Relaxed structures from a DFT study of NO adsorbed on hydroxylated anatase TiO2(001), with 4.7 terminal OH per nm²

They can include metastable forms and reference structures, such as a clean host or a free molecule. Learned potentials proposed many of the starting structures, and made any amorphous part.

A slab (H12NO79Ti36, net moment 1 μB), relaxed in r2SCAN+rVV10 with the first 63 atoms held:
128
Lattice="11.3252 0 0 0 11.3252 0 0 0 29" pbc="T T F"
H 8.209 0.358 5
H 1.219 0.565 5.51
H 5.074 3.08 5.616
O 7.602 0.597 5.709
H 11.316 2.146 5.725
O 0.296 0.587 5.818
O 3.492 0.589 5.821
H 3.692 1.567 5.768
H 7.426 2.144 5.76
O 11.254 3.138 5.788
O 4.137 3.077 5.883
O 7.269 3.125 5.881
O 0.017 5.879 6.621
O 3.733 5.895 6.627
O 7.56 5.909 6.598
O 11.28 9.149 6.622
O 3.805 9.166 6.598
O 7.571 9.197 6.658
Ti 11.31 4.165 7.205
Ti 3.755 10.856 7.22
Ti 7.536 10.867 7.233
Ti 3.772 4.221 7.28
Ti 7.527 4.213 7.252
Ti 11.322 10.812 7.269
Ti -0.001 7.499 7.414
Ti 3.772 7.538 7.405
Ti 7.549 7.511 7.417
O 9.453 11.131 7.65
O 5.666 11.151 7.643
O 1.909 3.917 7.657
O 9.411 4.004 7.693
O 5.644 4.198 7.778
O 5.663 7.532 7.775
O 9.434 7.519 7.785
O 1.884 7.566 7.78
O 1.871 10.9 7.752
O 3.765 3.738 9.233
O 7.541 3.722 9.218
O 11.323 3.737 9.187
O 7.551 11.246 9.197
O 11.315 11.25 9.237
O 3.781 11.277 9.204
O 3.774 7.502 9.328
O 7.546 7.479 9.333
O 11.324 7.494 9.337
Ti 1.874 3.714 9.639
Ti 9.431 3.734 9.633
Ti 5.655 11.305 9.639
Ti 9.438 11.298 9.65
Ti 5.659 3.75 9.663
Ti 1.887 7.501 9.727
Ti 5.658 7.518 9.728
Ti 9.437 7.51 9.728
Ti 1.89 11.271 9.658
O 1.877 1.839 10.058
O 5.665 1.846 10.059
O 9.434 1.844 10.06
O 1.883 5.615 10.093
O 5.657 5.631 10.125
O 9.435 5.617 10.103
O 1.894 9.389 10.119
O 5.66 9.404 10.093
O 9.427 9.398 10.096
O 5.641 11.286 11.607
O 9.451 11.294 11.64
O 1.883 3.721 11.667
O 5.668 3.721 11.694
O 9.41 3.723 11.671
O 1.882 7.513 11.67
O 5.657 7.519 11.699
O 9.443 7.506 11.691
O 1.879 11.294 11.661
Ti 1.879 9.414 12.045
Ti 5.662 9.409 12.031
Ti 9.45 9.412 12.038
Ti 5.648 1.829 12.08
Ti 1.883 1.864 12.102
Ti 9.423 1.865 12.089
Ti 1.883 5.613 12.091
Ti 5.668 5.589 12.123
Ti 9.428 5.596 12.123
O 3.771 9.41 12.44
O 7.553 9.409 12.421
O 3.758 1.834 12.533
O 7.545 1.792 12.495
O 11.311 1.829 12.529
O 3.778 5.616 12.523
O 11.322 5.572 12.526
O 0.006 9.383 12.456
O 7.538 5.632 12.567
O 5.666 1.467 13.984
O 1.895 6.038 13.979
O 1.884 9.409 14.009
O 9.442 9.418 13.983
O 5.668 9.479 13.982
O 1.873 1.758 14.098
O 9.401 1.762 14.083
O 5.632 5.772 14.114
O 9.447 5.796 14.07
Ti 7.559 9.4 14.338
Ti 0.009 9.394 14.388
Ti 3.784 9.431 14.352
Ti 3.783 1.433 14.518
Ti 7.541 1.393 14.47
Ti 11.318 1.487 14.495
Ti 0.007 6.036 14.492
Ti 3.77 6.093 14.475
Ti 7.554 6.043 14.558
O 11.25 11.148 15.024
O 11.25 7.726 15.103
O 3.82 7.773 15.11
O 7.536 7.764 15.111
O 3.724 11.072 15.147
O 7.604 11.059 15.123
O 4.062 2.491 15.918
O 7.216 2.497 15.912
O 0.303 4.994 15.9
O 3.393 4.969 15.889
H 3.85 3.468 15.982
H 0.133 4.016 16.034
O 7.597 5.053 16.007
O 11.244 2.484 16.066
H 7.536 4.061 16.056
H 2.445 4.951 16.119
H 6.282 2.484 16.193
H 10.579 2.263 16.726
N 0.929 9.427 16.767
O 2.03 9.355 17.044

A slab (H12NO79Ti36, net moment 1 μB), relaxed in r2SCAN+rVV10 with the first 63 atoms held:
128
Lattice="11.3252 0 0 0 11.3252 0 0 0 29" pbc="T T F"
H 8.209 0.358 5
H 1.219 0.565 5.51
H 5.074 3.08 5.616
O 7.602 0.597 5.709
H 11.316 2.146 5.725
O 0.296 0.587 5.818
O 3.492 0.589 5.821
H 3.692 1.567 5.768
H 7.426 2.144 5.76
O 11.254 3.138 5.788
O 4.137 3.077 5.883
O 7.269 3.125 5.881
O 0.017 5.879 6.621
O 3.733 5.895 6.627
O 7.56 5.909 6.598
O 11.28 9.149 6.622
O 3.805 9.166 6.598
O 7.571 9.197 6.658
Ti 11.31 4.165 7.205
Ti 3.755 10.856 7.22
Ti 7.536 10.867 7.233
Ti 3.772 4.221 7.28
Ti 7.527 4.213 7.252
Ti 11.322 10.812 7.269
Ti -0.001 7.499 7.414
Ti 3.772 7.538 7.405
Ti 7.549 7.511 7.417
O 9.453 11.131 7.65
O 5.666 11.151 7.643
O 1.909 3.917 7.657
O 9.411 4.004 7.693
O 5.644 4.198 7.778
O 5.663 7.532 7.775
O 9.434 7.519 7.785
O 1.884 7.566 7.78
O 1.871 10.9 7.752
O 3.765 3.738 9.233
O 7.541 3.722 9.218
O 11.323 3.737 9.187
O 7.551 11.246 9.197
O 11.315 11.25 9.237
O 3.781 11.277 9.204
O 3.774 7.502 9.328
O 7.546 7.479 9.333
O 11.324 7.494 9.337
Ti 1.874 3.714 9.639
Ti 9.431 3.734 9.633
Ti 5.655 11.305 9.639
Ti 9.438 11.298 9.65
Ti 5.659 3.75 9.663
Ti 1.887 7.501 9.727
Ti 5.658 7.518 9.728
Ti 9.437 7.51 9.728
Ti 1.89 11.271 9.658
O 1.877 1.839 10.058
O 5.665 1.846 10.059
O 9.434 1.844 10.06
O 1.883 5.615 10.093
O 5.657 5.631 10.125
O 9.435 5.617 10.103
O 1.894 9.389 10.119
O 5.66 9.404 10.093
O 9.427 9.398 10.096
O 5.643 11.288 11.609
O 9.439 11.293 11.635
O 1.872 3.721 11.672
O 5.666 3.722 11.693
O 9.431 3.723 11.68
O 1.885 7.512 11.67
O 5.658 7.516 11.698
O 9.432 7.507 11.687
O 1.886 11.294 11.656
Ti 1.884 9.414 12.04
Ti 5.654 9.41 12.03
Ti 9.431 9.413 12.029
Ti 5.65 1.832 12.082
Ti 1.886 1.861 12.105
Ti 9.431 1.862 12.094
Ti 1.881 5.613 12.096
Ti 5.667 5.59 12.126
Ti 9.436 5.6 12.127
O 3.768 9.408 12.435
O 7.543 9.405 12.42
O 11.321 9.386 12.428
O 3.761 1.84 12.539
O 7.55 1.806 12.501
O 11.316 1.807 12.544
O -0.001 5.594 12.541
O 3.777 5.612 12.53
O 7.543 5.615 12.576
O 5.671 1.469 13.989
O 1.896 6.046 13.988
O 1.879 9.43 13.994
O 9.431 9.424 13.973
O 5.659 9.471 13.979
O 1.878 1.716 14.097
O 9.411 1.688 14.086
O 5.632 5.793 14.112
O 9.455 5.869 14.069
Ti 7.543 9.393 14.341
Ti 11.317 9.407 14.345
Ti 3.771 9.434 14.355
Ti 0.007 1.433 14.512
Ti 3.787 1.426 14.525
Ti 7.543 1.375 14.467
Ti 0.013 6.095 14.512
Ti 3.77 6.104 14.483
Ti 7.557 6.049 14.556
O 3.807 7.783 15.12
O 7.527 7.768 15.126
O 11.304 7.797 15.15
O 7.587 11.046 15.135
O 11.294 11.091 15.108
O 3.74 11.065 15.159
O 4.053 2.489 15.918
O 7.257 2.468 15.932
O 0.257 5.026 15.9
O 3.418 4.976 15.899
O 11.242 2.497 16.015
H 3.852 3.468 15.983
H 0.103 4.042 16.002
H 7.57 4.043 16.046
O 7.615 5.033 15.985
H 6.33 2.462 16.232
H 2.483 4.981 16.172
H 10.58 2.25 16.686
O 8.97 0.237 17.804
N 9.155 1.364 17.864

A slab (H12NO79Ti36, net moment 1 μB), relaxed in r2SCAN+rVV10 with the first 63 atoms held:
128
Lattice="11.3252 0 0 0 11.3252 0 0 0 29" pbc="T T F"
H 8.209 0.358 5
H 1.219 0.565 5.51
H 5.074 3.08 5.616
O 7.602 0.597 5.709
H 11.316 2.146 5.725
O 0.296 0.587 5.818
O 3.492 0.589 5.821
H 3.692 1.567 5.768
H 7.426 2.144 5.76
O 11.254 3.138 5.788
O 4.137 3.077 5.883
O 7.269 3.125 5.881
O 0.017 5.879 6.621
O 3.733 5.895 6.627
O 7.56 5.909 6.598
O 11.28 9.149 6.622
O 3.805 9.166 6.598
O 7.571 9.197 6.658
Ti 11.31 4.165 7.205
Ti 3.755 10.856 7.22
Ti 7.536 10.867 7.233
Ti 3.772 4.221 7.28
Ti 7.527 4.213 7.252
Ti 11.322 10.812 7.269
Ti -0.001 7.499 7.414
Ti 3.772 7.538 7.405
Ti 7.549 7.511 7.417
O 9.453 11.131 7.65
O 5.666 11.151 7.643
O 1.909 3.917 7.657
O 9.411 4.004 7.693
O 5.644 4.198 7.778
O 5.663 7.532 7.775
O 9.434 7.519 7.785
O 1.884 7.566 7.78
O 1.871 10.9 7.752
O 3.765 3.738 9.233
O 7.541 3.722 9.218
O 11.323 3.737 9.187
O 7.551 11.246 9.197
O 11.315 11.25 9.237
O 3.781 11.277 9.204
O 3.774 7.502 9.328
O 7.546 7.479 9.333
O 11.324 7.494 9.337
Ti 1.874 3.714 9.639
Ti 9.431 3.734 9.633
Ti 5.655 11.305 9.639
Ti 9.438 11.298 9.65
Ti 5.659 3.75 9.663
Ti 1.887 7.501 9.727
Ti 5.658 7.518 9.728
Ti 9.437 7.51 9.728
Ti 1.89 11.271 9.658
O 1.877 1.839 10.058
O 5.665 1.846 10.059
O 9.434 1.844 10.06
O 1.883 5.615 10.093
O 5.657 5.631 10.125
O 9.435 5.617 10.103
O 1.894 9.389 10.119
O 5.66 9.404 10.093
O 9.427 9.398 10.096
O 5.644 11.288 11.609
O 9.438 11.294 11.636
O 1.869 3.721 11.672
O 5.667 3.721 11.694
O 9.433 3.723 11.68
O 1.888 7.512 11.67
O 5.658 7.516 11.699
O 9.431 7.507 11.688
O 1.887 11.295 11.657
Ti 1.886 9.413 12.038
Ti 5.656 9.409 12.03
Ti 9.431 9.413 12.027
Ti 5.651 1.83 12.082
Ti 1.885 1.861 12.104
Ti 9.429 1.862 12.093
Ti 1.883 5.613 12.093
Ti 5.666 5.589 12.122
Ti 9.437 5.6 12.125
O 3.77 9.41 12.436
O 7.544 9.407 12.422
O 11.322 9.385 12.425
O 3.76 1.841 12.539
O 7.551 1.808 12.506
O 11.315 1.802 12.547
O -0.001 5.597 12.541
O 3.777 5.611 12.529
O 7.543 5.617 12.575
O 5.669 1.453 13.984
O 1.897 6.051 13.985
O 1.879 9.429 13.993
O 9.433 9.425 13.973
O 5.661 9.467 13.982
O 1.875 1.725 14.101
O 9.412 1.698 14.09
O 5.632 5.797 14.112
O 9.455 5.864 14.073
Ti 7.545 9.397 14.343
Ti 11.318 9.408 14.339
Ti 3.772 9.434 14.356
Ti 0.004 1.437 14.511
Ti 3.787 1.426 14.523
Ti 7.543 1.379 14.472
Ti 0.015 6.097 14.507
Ti 3.769 6.106 14.48
Ti 7.554 6.053 14.548
O 3.806 7.784 15.121
O 7.538 7.766 15.129
O 11.305 7.798 15.145
O 7.589 11.047 15.135
O 11.296 11.096 15.098
O 3.735 11.066 15.159
O 4.065 2.494 15.912
O 7.228 2.493 15.909
O 0.273 5.032 15.899
O 3.413 4.976 15.895
O 11.251 2.502 16.029
H 3.856 3.471 15.977
H 0.117 4.048 16.002
H 7.541 4.048 16.032
O 7.607 5.041 15.988
H 6.299 2.477 16.203
H 2.474 4.977 16.157
H 10.612 2.284 16.717
O 9.564 6.735 17.708
N 9.335 5.673 18.051

A slab (H12NO79Ti36, net moment 1 μB), relaxed in r2SCAN+rVV10 with the first 63 atoms held:
128
Lattice="11.3252 0 0 0 11.3252 0 0 0 29" pbc="T T F"
H 8.209 0.358 5
H 1.219 0.565 5.51
H 5.074 3.08 5.616
O 7.602 0.597 5.709
H 11.316 2.146 5.725
O 0.296 0.587 5.818
O 3.492 0.589 5.821
H 3.692 1.567 5.768
H 7.426 2.144 5.76
O 11.254 3.138 5.788
O 4.137 3.077 5.883
O 7.269 3.125 5.881
O 0.017 5.879 6.621
O 3.733 5.895 6.627
O 7.56 5.909 6.598
O 11.28 9.149 6.622
O 3.805 9.166 6.598
O 7.571 9.197 6.658
Ti 11.31 4.165 7.205
Ti 3.755 10.856 7.22
Ti 7.536 10.867 7.233
Ti 3.772 4.221 7.28
Ti 7.527 4.213 7.252
Ti 11.322 10.812 7.269
Ti -0.001 7.499 7.414
Ti 3.772 7.538 7.405
Ti 7.549 7.511 7.417
O 9.453 11.131 7.65
O 5.666 11.151 7.643
O 1.909 3.917 7.657
O 9.411 4.004 7.693
O 5.644 4.198 7.778
O 5.663 7.532 7.775
O 9.434 7.519 7.785
O 1.884 7.566 7.78
O 1.871 10.9 7.752
O 3.765 3.738 9.233
O 7.541 3.722 9.218
O 11.323 3.737 9.187
O 7.551 11.246 9.197
O 11.315 11.25 9.237
O 3.781 11.277 9.204
O 3.774 7.502 9.328
O 7.546 7.479 9.333
O 11.324 7.494 9.337
Ti 1.874 3.714 9.639
Ti 9.431 3.734 9.633
Ti 5.655 11.305 9.639
Ti 9.438 11.298 9.65
Ti 5.659 3.75 9.663
Ti 1.887 7.501 9.727
Ti 5.658 7.518 9.728
Ti 9.437 7.51 9.728
Ti 1.89 11.271 9.658
O 1.877 1.839 10.058
O 5.665 1.846 10.059
O 9.434 1.844 10.06
O 1.883 5.615 10.093
O 5.657 5.631 10.125
O 9.435 5.617 10.103
O 1.894 9.389 10.119
O 5.66 9.404 10.093
O 9.427 9.398 10.096
O 5.644 11.287 11.606
O 9.441 11.295 11.637
O 1.87 3.721 11.672
O 5.667 3.722 11.694
O 9.431 3.724 11.68
O 1.886 7.511 11.671
O 5.659 7.517 11.699
O 9.428 7.508 11.687
O 1.884 11.294 11.656
Ti 1.885 9.413 12.04
Ti 5.655 9.409 12.031
Ti 9.429 9.414 12.029
Ti 5.651 1.83 12.08
Ti 1.885 1.861 12.106
Ti 9.432 1.864 12.096
Ti 1.88 5.612 12.097
Ti 5.667 5.589 12.126
Ti 9.433 5.601 12.127
O 3.769 9.41 12.436
O 7.543 9.409 12.423
O 11.321 9.382 12.427
O 3.762 1.843 12.534
O 7.552 1.809 12.504
O 11.315 1.809 12.549
O 3.776 5.614 12.53
O 11.322 5.596 12.541
O 7.541 5.616 12.576
O 5.669 1.438 13.977
O 1.894 6.035 13.991
O 1.878 9.428 13.994
O 9.432 9.425 13.974
O 5.66 9.475 13.98
O 1.881 1.71 14.091
O 9.412 1.701 14.093
O 5.631 5.791 14.113
O 9.452 5.87 14.068
Ti 7.544 9.4 14.346
Ti 11.317 9.402 14.342
Ti 3.771 9.434 14.356
Ti 0.004 1.433 14.518
Ti 3.787 1.42 14.517
Ti 7.54 1.38 14.469
Ti 0.009 6.089 14.511
Ti 3.77 6.101 14.482
Ti 7.556 6.053 14.558
O 3.806 7.781 15.118
O 7.527 7.773 15.126
O 11.304 7.793 15.146
O 7.596 11.051 15.142
O 11.296 11.093 15.101
O 3.733 11.063 15.162
O 4.078 2.495 15.899
O 7.198 2.49 15.904
O 0.238 5.019 15.899
O 3.423 4.973 15.902
O 11.29 2.477 16.041
H 3.863 3.471 15.97
H 0.093 4.038 16.023
H 7.545 4.054 16.049
O 7.613 5.044 15.991
H 6.258 2.492 16.167
H 2.49 4.977 16.179
H 10.81 2.137 16.808
O 9.337 0.908 17.748
N 8.381 1.325 18.23

A slab (H12NO79Ti36, net moment 1 μB), relaxed in r2SCAN+rVV10 with the first 63 atoms held:
128
Lattice="11.3252 0 0 0 11.3252 0 0 0 29" pbc="T T F"
H 8.209 0.358 5
H 1.219 0.565 5.51
H 5.074 3.08 5.616
O 7.602 0.597 5.709
H 11.316 2.146 5.725
O 0.296 0.587 5.818
O 3.492 0.589 5.821
H 3.692 1.567 5.768
H 7.426 2.144 5.76
O 11.254 3.138 5.788
O 4.137 3.077 5.883
O 7.269 3.125 5.881
O 0.017 5.879 6.621
O 3.733 5.895 6.627
O 7.56 5.909 6.598
O 11.28 9.149 6.622
O 3.805 9.166 6.598
O 7.571 9.197 6.658
Ti 11.31 4.165 7.205
Ti 3.755 10.856 7.22
Ti 7.536 10.867 7.233
Ti 3.772 4.221 7.28
Ti 7.527 4.213 7.252
Ti 11.322 10.812 7.269
Ti -0.001 7.499 7.414
Ti 3.772 7.538 7.405
Ti 7.549 7.511 7.417
O 9.453 11.131 7.65
O 5.666 11.151 7.643
O 1.909 3.917 7.657
O 9.411 4.004 7.693
O 5.644 4.198 7.778
O 5.663 7.532 7.775
O 9.434 7.519 7.785
O 1.884 7.566 7.78
O 1.871 10.9 7.752
O 3.765 3.738 9.233
O 7.541 3.722 9.218
O 11.323 3.737 9.187
O 7.551 11.246 9.197
O 11.315 11.25 9.237
O 3.781 11.277 9.204
O 3.774 7.502 9.328
O 7.546 7.479 9.333
O 11.324 7.494 9.337
Ti 1.874 3.714 9.639
Ti 9.431 3.734 9.633
Ti 5.655 11.305 9.639
Ti 9.438 11.298 9.65
Ti 5.659 3.75 9.663
Ti 1.887 7.501 9.727
Ti 5.658 7.518 9.728
Ti 9.437 7.51 9.728
Ti 1.89 11.271 9.658
O 1.877 1.839 10.058
O 5.665 1.846 10.059
O 9.434 1.844 10.06
O 1.883 5.615 10.093
O 5.657 5.631 10.125
O 9.435 5.617 10.103
O 1.894 9.389 10.119
O 5.66 9.404 10.093
O 9.427 9.398 10.096
O 5.633 11.288 11.611
O 9.438 11.292 11.636
O 1.862 3.721 11.669
O 5.68 3.721 11.689
O 9.435 3.723 11.68
O 1.888 7.512 11.67
O 5.65 7.516 11.702
O 9.43 7.508 11.687
O 1.89 11.295 11.658
Ti 1.886 9.414 12.041
Ti 5.635 9.409 12.04
Ti 9.422 9.413 12.03
Ti 5.656 1.832 12.08
Ti 1.888 1.863 12.103
Ti 9.431 1.862 12.091
Ti 1.883 5.613 12.093
Ti 5.674 5.587 12.123
Ti 9.437 5.601 12.125
O 7.532 9.407 12.422
O 11.316 9.384 12.428
O 7.558 1.798 12.499
O 11.318 1.795 12.543
O 3.763 1.856 12.531
O 0 5.6 12.538
O 3.78 5.598 12.52
O 3.759 9.406 12.459
O 7.549 5.625 12.57
O 5.678 1.498 13.985
O 1.899 6.038 13.984
O 1.871 9.428 13.992
O 9.424 9.423 13.976
O 5.645 9.482 13.988
O 1.877 1.743 14.1
O 9.417 1.709 14.09
O 5.642 5.741 14.111
O 9.459 5.862 14.071
Ti 7.525 9.4 14.339
Ti 11.305 9.406 14.339
Ti 3.744 9.432 14.395
Ti 0.009 1.44 14.506
Ti 7.549 1.388 14.473
Ti 3.796 1.461 14.517
Ti 0.017 6.093 14.507
Ti 3.781 6.067 14.47
Ti 7.561 6.047 14.557
O 3.862 7.741 15.085
O 7.515 7.767 15.116
O 11.309 7.793 15.146
O 3.769 11.107 15.137
O 7.585 11.055 15.129
O 11.299 11.098 15.092
O 4.069 2.505 15.928
O 7.248 2.492 15.921
O 0.273 5.029 15.901
O 3.396 4.972 15.908
O 11.253 2.496 16.032
H 3.853 3.48 16.001
H 0.12 4.045 16.003
H 7.565 4.057 16.049
O 7.626 5.048 15.999
H 2.451 4.964 16.146
H 6.318 2.486 16.211
H 10.584 2.287 16.694
N 2.521 9.416 16.797
O 3.102 9.337 17.773
